Relaxed crystal structures

PbHfSe3 (Pnma), relaxed in r2SCAN+rVV10:
{"group": "Pnma", "cell": {"a": 9.469, "b": 3.883, "c": 14.531}, "sites": [["Hf", "4c", 0.1628, 0.25, 0.0506], ["Pb", "4c", 0.5263, 0.25, 0.8307], ["Se", "4c", 0.2681, 0.25, 0.2177], ["Se", "4c", 0.1694, 0.25, 0.4878], ["Se", "4c", 0.0149, 0.25, 0.8927]]}

BaNiHfSe3 (Cmcm), relaxed in r2SCAN+rVV10:
{"group": "Cmcm", "cell": {"a": 3.905, "b": 13.957, "c": 9.955}, "sites": [["Hf", "4a", 0, 0, 0], ["Ba", "4c", 0, 0.7455, 0.25], ["Ni", "4c", 0, 0.4677, 0.25], ["Se", "4c", 0, 0.0654, 0.25], ["Se", "8f", 0, 0.37, 0.0538]]}

Ba2HfTe2Se2 (I4/mmm), relaxed in r2SCAN+rVV10:
{"group": "I4/mmm", "cell": {"a": 5.168, "c": 17.452}, "sites": [["Hf", "2a", 0, 0, 0], ["Ba", "4e", 0, 0, 0.365], ["Se", "4c", 0, 0.5, 0], ["Te", "4e", 0, 0, 0.1669]]}

BaHfTeSe2 (Pnma), relaxed in r2SCAN+rVV10:
{"group": "Pnma", "cell": {"a": 7.272, "b": 11.255, "c": 7.229}, "sites": [["Hf", "4b", 0, 0, 0.5], ["Ba", "4c", 0.0509, 0.25, 0.048], ["Te", "4c", 1.0126, 0.25, 0.5731], ["Se", "8d", 0.1966, 0.9718, 0.8027]]}

Ba2HfTe2Se2 (Pbam), relaxed in r2SCAN+rVV10:
{"group": "Pbam", "cell": {"a": 8.278, "b": 13.136, "c": 4.371}, "sites": [["Hf", "2a", 0, 0, 0], ["Ba", "4h", 0.1023, 0.3113, 0.5], ["Te", "4h", 0.2266, 0.0536, 0.5], ["Se", "4g", 0.3899, 0.3116, 0]]}

Ba2HfTe2Se2 (Pnma), relaxed in r2SCAN+rVV10:
{"group": "Pnma", "cell": {"a": 9.951, "b": 7.298, "c": 13.759}, "sites": [["Hf", "4c", 0.226, 0.25, 0.422], ["Ba", "4c", 0.6113, 0.25, 0.438], ["Ba", "4c", 0.9721, 0.25, 0.6705], ["Te", "4c", 0.9558, 0.25, 0.4011], ["Te", "4c", 0.3132, 0.25, 0.6081], ["Se", "8d", 0.3363, 0.9826, 0.3495]]}
